Relaxed structures from a DFT study of the (30-32) twin boundary in WC-type MoP

They can include metastable forms and reference structures, such as a clean host or a free molecule. Learned potentials proposed many of the starting structures, and made any amorphous part.

One form of the boundary (30 Mo and 30 P atoms), relaxed in r2SCAN:
60
Lattice="3.2352 0 0 0 11.0674 0 0 0 25.1508" pbc="T T T"
Mo 0 0.431 0.769
P 1.618 2.268 0.824
Mo 1.618 4.591 1.598
P 0 6.441 1.562
Mo 0 8.746 2.362
P 1.618 10.625 2.36
P 0 3.691 3.217
Mo 1.618 1.854 3.269
Mo 0 6.001 3.95
P 1.618 7.863 3.998
Mo 1.618 10.157 4.728
P 0 0.895 4.947
Mo 0 3.293 5.602
P 1.618 5.141 5.678
P 1.618 8.787 6.846
Mo 0 10.603 6.997
P 0 4.674 7.646
Mo 1.618 6.481 7.825
P 1.618 0.596 8.501
Mo 0 2.389 8.555
P 0 7.475 9.348
Mo 1.618 9.315 9.326
P 1.618 3.294 10.108
Mo 0 5.173 10.114
Mo 1.618 0.991 10.931
P 0 10.215 10.93
P 1.618 6.065 11.747
Mo 0 7.903 11.765
P 0 1.896 12.536
Mo 1.618 3.736 12.534
Mo 0 10.636 13.344
P 1.618 8.799 13.4
P 0 4.626 14.137
Mo 1.618 6.477 14.173
P 1.618 0.442 14.935
Mo 0 2.322 14.937
P 0 7.377 15.792
Mo 1.618 9.213 15.845
Mo 0 5.066 16.525
P 1.618 3.204 16.574
Mo 1.618 0.911 17.304
P 0 10.173 17.522
Mo 0 7.775 18.178
P 1.618 5.927 18.254
P 1.618 2.281 19.422
Mo 0 0.465 19.572
P 0 6.394 20.221
Mo 1.618 4.587 20.401
Mo 0 8.678 21.13
P 1.618 10.471 21.077
Mo 1.618 1.752 21.902
P 0 3.592 21.923
Mo 0 5.894 22.69
P 1.618 7.773 22.684
P 0 0.853 23.506
Mo 1.618 10.077 23.506
Mo 0 3.164 24.341
P 1.618 5.003 24.322
Mo 1.618 7.331 25.11
P 0 9.171 25.111

One form of the boundary (30 Mo and 30 P atoms), relaxed in r2SCAN:
60
Lattice="3.2352 0 0 0 11.0674 0 0 0 24.638" pbc="T T T"
Mo 0.809 6.556 0.003
P 2.426 8.374 0.012
P 0.809 1.493 0.796
Mo 2.426 10.697 0.774
Mo 0.809 3.828 1.615
P 2.426 5.671 1.634
P 0.809 9.804 2.375
Mo 2.426 7.965 2.455
Mo 0.809 1.076 3.17
P 2.426 2.929 3.202
Mo 2.426 5.207 4.049
P 0.809 7.081 4.178
P 2.426 0.167 4.771
Mo 0.809 9.427 4.788
Mo 2.426 2.431 5.564
P 0.809 4.224 5.679
P 2.426 9.473 6.669
Mo 0.809 0.326 6.838
P 0.809 5.56 7.424
Mo 2.426 7.291 7.622
Mo 0.809 3.186 8.219
P 2.426 1.396 8.284
P 0.809 8.244 9.134
Mo 2.426 10.104 9.106
P 2.426 4.088 9.867
Mo 0.809 5.935 9.894
Mo 2.426 1.786 10.705
P 0.809 11.009 10.699
P 2.426 6.828 11.524
Mo 0.809 8.674 11.525
P 0.809 2.693 12.331
Mo 2.426 4.512 12.322
Mo 0.809 0.371 13.093
P 2.426 9.574 13.115
Mo 2.426 7.239 13.934
P 0.809 5.397 13.953
P 2.426 1.263 14.694
Mo 0.809 3.103 14.774
P 0.809 8.138 15.521
Mo 2.426 9.991 15.489
Mo 0.809 5.86 16.368
P 2.426 3.986 16.497
Mo 2.426 1.64 17.107
P 0.809 10.9 17.089
Mo 0.809 8.637 17.883
P 2.426 6.844 17.998
P 0.809 1.594 18.988
Mo 2.426 10.741 19.157
P 2.426 5.507 19.743
Mo 0.809 3.776 19.941
Mo 2.426 7.881 20.538
P 0.809 9.672 20.602
Mo 0.809 0.963 21.425
P 2.426 2.823 21.453
Mo 2.426 5.133 22.213
P 0.809 6.98 22.186
P 2.426 0.058 23.018
Mo 0.809 9.282 23.024
Mo 2.426 2.393 23.844
P 0.809 4.239 23.843

One form of the boundary (32 Mo and 32 P atoms), relaxed in r2SCAN:
64
Lattice="3.2352 0 0 0 11.0674 0 0 0 26.0075" pbc="T T T"
Mo 1.618 7.249 0.014
P 0 9.098 0.029
Mo 0 0.339 0.824
P 1.618 2.181 0.784
Mo 1.618 4.477 1.641
P 0 6.367 1.602
Mo 0 8.683 2.449
P 1.618 10.444 2.443
Mo 1.618 1.642 3.158
P 0 3.488 3.201
Mo 0 6.084 3.985
P 1.618 7.863 4.196
P 0 0.763 4.842
Mo 1.618 4.033 4.875
Mo 1.618 10.115 4.929
P 1.618 6.193 5.842
Mo 1.618 1.654 6.399
P 0 3.454 6.609
P 1.618 8.902 7.207
Mo 0 10.682 7.447
P 0 4.928 8.215
Mo 1.618 6.675 8.242
P 1.618 0.664 8.977
Mo 0 2.468 8.988
P 0 7.587 9.803
Mo 1.618 9.42 9.757
P 1.618 3.399 10.603
Mo 0 5.259 10.613
Mo 1.618 1.086 11.4
P 0 10.31 11.398
P 1.618 6.134 12.219
Mo 0 7.983 12.22
P 0 1.969 13.033
Mo 1.618 3.819 13.017
P 1.618 8.886 13.787
Mo 0 10.728 13.827
P 0 4.7 14.606
Mo 1.618 6.59 14.645
P 1.618 0.623 15.447
Mo 0 2.385 15.453
P 0 7.579 16.205
Mo 1.618 9.426 16.161
Mo 0 4.984 16.989
P 1.618 3.204 17.2
P 0 10.304 17.846
Mo 1.618 0.952 17.933
Mo 1.618 7.035 17.878
P 1.618 4.874 18.846
Mo 1.618 9.414 19.403
P 0 7.613 19.613
P 1.618 2.166 20.211
Mo 0 0.385 20.451
Mo 1.618 4.392 21.246
P 0 6.139 21.219
Mo 0 8.6 21.992
P 1.618 10.403 21.981
Mo 1.618 1.648 22.761
P 0 3.48 22.807
Mo 0 5.809 23.616
P 1.618 7.669 23.607
P 0 0.757 24.402
Mo 1.618 9.982 24.404
Mo 0 3.084 25.223
P 1.618 4.933 25.223

One form of the boundary (62 Mo and 62 P atoms), relaxed in r2SCAN:
124
Lattice="6.4705 0 0 0 11.0674 0 0 0 25.6017" pbc="T T T"
Mo 1.614 8.606 0.391
Mo 4.862 8.614 0.398
P 0.001 10.462 0.377
P 3.235 10.461 0.375
Mo 3.24 1.719 1.201
Mo 6.469 1.706 1.194
P 1.6 3.552 1.221
P 4.874 3.56 1.231
Mo 1.615 5.88 2.019
Mo 4.86 5.882 2.029
P 0.002 7.729 2.042
P 3.238 7.719 2.028
P 1.618 0.807 2.765
P 4.854 0.815 2.786
Mo 3.24 10.03 2.807
Mo 6.468 10.033 2.819
Mo 1.613 3.128 3.605
Mo 4.853 3.119 3.645
P 0.008 4.993 3.629
P 3.232 4.992 3.623
P 1.627 9.117 4.442
Mo 0.002 7.31 4.496
Mo 3.235 7.301 4.479
P 4.848 9.129 4.461
Mo 1.615 0.328 5.148
Mo 4.862 0.372 5.162
P 0.07 2.159 5.226
P 3.16 2.158 5.236
Mo 0.034 4.522 5.985
Mo 3.213 4.535 5.977
P 4.876 6.347 6.119
P 1.585 6.4 6.141
Mo 4.852 2.593 6.933
Mo 1.605 8.813 6.861
Mo 4.894 8.837 6.871
P 0.021 10.79 6.99
P 3.233 10.819 6.961
P 3.266 7.579 8.163
P 0.086 3.49 8.349
P 3.145 3.456 8.385
Mo 1.704 5.345 8.385
Mo 4.697 5.36 8.394
P 1.597 10.313 9.038
P 4.884 10.29 9.022
Mo 3.25 1.047 9.181
Mo 6.461 1.08 9.179
P 6.454 6.253 9.918
Mo 1.647 8.005 10.014
Mo 4.817 8.013 10.02
P 3.219 6.127 10.157
P 1.604 2.007 10.758
P 4.861 2.029 10.769
Mo 3.224 3.83 10.842
Mo 6.467 3.895 10.765
Mo 4.848 10.801 11.537
P 3.237 8.927 11.607
P 0 8.968 11.573
Mo 1.622 10.787 11.553
P 1.592 4.766 12.419
P 4.87 4.764 12.407
Mo 6.464 6.628 12.384
Mo 3.235 6.591 12.469
P 3.235 0.606 13.176
P 6.469 0.605 13.178
Mo 1.608 2.453 13.199
Mo 4.857 2.461 13.192
P 1.596 7.508 14.032
P 4.87 7.515 14.022
Mo 3.23 9.348 14.002
Mo 0.002 9.361 13.995
P 3.232 3.349 14.829
P 6.468 3.338 14.843
Mo 1.611 5.185 14.83
Mo 4.855 5.187 14.82
Mo 0.003 1.034 15.62
Mo 3.231 1.038 15.608
P 1.616 10.252 15.587
P 4.853 10.26 15.566
P 3.238 6.075 16.424
P 6.463 6.074 16.43
Mo 1.617 7.948 16.446
Mo 4.857 7.939 16.406
P 4.843 1.95 17.242
P 1.623 1.939 17.261
Mo 3.236 3.766 17.28
Mo 6.468 3.758 17.297
Mo 4.855 10.739 17.949
P 3.311 8.909 18.037
P 6.4 8.908 18.027
Mo 1.608 10.696 17.963
Mo 3.258 6.532 18.778
Mo 6.437 6.545 18.786
P 1.595 4.72 18.92
P 4.886 4.667 18.942
Mo 1.577 2.23 19.672
Mo 4.866 2.254 19.662
Mo 1.618 8.475 19.734
P 3.238 0.249 19.761
P 6.45 0.277 19.791
P 3.205 3.488 20.964
P 6.384 7.577 21.15
Mo 1.774 5.707 21.194
Mo 4.766 5.722 21.186
P 3.326 7.611 21.185
P 1.586 0.777 21.823
P 4.873 0.755 21.839
Mo 0.01 9.988 21.979
Mo 3.22 10.02 21.982
P 0.016 4.814 22.719
Mo 1.653 3.054 22.82
Mo 4.823 3.063 22.815
P 3.251 4.941 22.958
Mo 0.003 7.172 23.566
Mo 3.246 7.238 23.643
P 1.609 9.039 23.569
P 4.866 9.06 23.559
Mo 1.622 0.266 24.338
Mo 4.848 0.28 24.354
P 0 2.099 24.374
P 3.234 2.14 24.408
Mo 0.006 4.439 25.185
P 1.601 6.304 25.208
P 4.879 6.301 25.22
Mo 3.235 4.477 25.27

One form of the boundary (30 Mo and 30 P atoms), relaxed in r2SCAN:
60
Lattice="3.2352 0 0 0 11.0674 0 0 0 24.2896" pbc="T T T"
Mo 0.788 1.052 0.43
P 2.406 2.898 0.396
Mo 2.411 5.216 1.149
P 0.802 7.083 1.164
P 2.409 0.143 2.036
Mo 0.798 9.384 2.001
P 0.792 4.322 2.749
Mo 2.406 2.463 2.803
Mo 0.808 6.636 3.573
P 2.419 8.498 3.607
P 0.786 1.543 4.439
Mo 2.411 10.798 4.467
Mo 0.788 3.854 5.158
P 2.424 5.654 5.163
Mo 2.43 8.006 5.937
P 0.806 9.865 6.133
Mo 0.703 1.265 6.869
P 2.379 3.342 6.979
Mo 0.837 5.933 7.061
P 2.296 0.003 8.159
P 2.475 6.973 8.497
Mo 1.025 8.861 8.465
P 0.789 2.731 9.169
Mo 2.414 4.538 9.227
Mo 0.821 0.382 10.036
P 2.525 9.576 10.208
P 0.812 5.419 10.884
Mo 2.453 7.253 10.948
P 2.412 1.29 11.73
Mo 0.806 3.111 11.678
P 0.83 8.169 12.541
Mo 2.447 10.015 12.574
P 2.433 3.984 13.309
Mo 0.824 5.852 13.294
Mo 2.438 1.684 14.145
P 0.826 10.925 14.18
P 2.443 6.745 14.894
Mo 0.829 8.605 14.948
Mo 2.427 4.431 15.717
P 0.817 2.57 15.752
Mo 0.824 0.269 16.612
P 2.45 9.524 16.583
P 0.811 5.413 17.307
Mo 2.447 7.214 17.303
Mo 0.806 3.061 18.082
P 2.429 1.202 18.278
Mo 2.532 9.802 19.014
P 0.857 7.725 19.124
Mo 2.398 5.134 19.206
P 0.94 11.064 20.304
Mo 2.21 2.206 20.61
P 0.76 4.094 20.642
P 2.446 8.336 21.314
Mo 0.822 6.529 21.372
Mo 2.415 10.685 22.181
P 0.71 1.491 22.353
P 2.423 5.649 23.029
Mo 0.783 3.814 23.093
Mo 2.429 7.956 23.822
P 0.823 9.777 23.875

The cleaved cell (30 Mo and 30 P atoms, net moment 0.1 μB), relaxed in r2SCAN:
60
Lattice="3.2352 0 0 0 11.0674 0 0 0 38.1508" pbc="T T F"
P 1.62 8.717 7.131
Mo 0.002 10.509 7.4
P 0.002 4.667 7.93
Mo 1.62 6.476 8.177
P 1.62 0.643 8.681
Mo 0.002 2.389 8.915
P 0.002 7.49 9.626
Mo 1.62 9.343 9.559
P 1.62 3.344 10.404
Mo 0.002 5.185 10.407
Mo 1.62 1.021 11.177
P 0.002 10.247 11.194
P 1.62 6.094 12.038
Mo 0.002 7.921 12.052
P 0.002 1.911 12.806
Mo 1.62 3.758 12.819
Mo 0.002 10.653 13.619
P 1.62 8.82 13.676
P 0.002 4.646 14.421
Mo 1.62 6.498 14.454
P 1.62 0.459 15.208
Mo 0.002 2.34 15.215
P 0.002 7.396 16.075
Mo 1.62 9.234 16.119
Mo 0.002 5.087 16.81
P 1.62 3.22 16.853
Mo 1.62 0.928 17.579
P 0.002 10.193 17.792
P 1.62 5.951 18.533
Mo 0.002 7.799 18.466
P 1.62 2.289 19.697
Mo 0.002 0.471 19.851
P 0.002 6.407 20.501
Mo 1.62 4.599 20.676
Mo 0.002 8.688 21.421
P 1.62 10.478 21.359
Mo 1.62 1.762 22.179
P 0.002 3.607 22.19
Mo 0.002 5.905 22.97
P 1.62 7.784 22.979
P 0.002 0.862 23.779
Mo 1.62 10.084 23.795
Mo 0.002 3.176 24.607
P 1.62 5.031 24.593
Mo 1.62 7.343 25.412
P 0.002 9.174 25.413
Mo 0.002 0.425 26.195
P 1.62 2.268 26.212
Mo 1.62 4.605 27.006
P 0.002 6.45 27.034
Mo 0.002 8.739 27.822
P 1.62 10.588 27.8
Mo 1.62 1.84 28.6
P 0.002 3.659 28.566
Mo 0.002 5.978 29.411
P 1.62 7.851 29.571
Mo 1.62 10.194 30.083
P 0.002 0.877 30.391
Mo 0.002 3.233 30.832
P 1.62 4.923 31.02
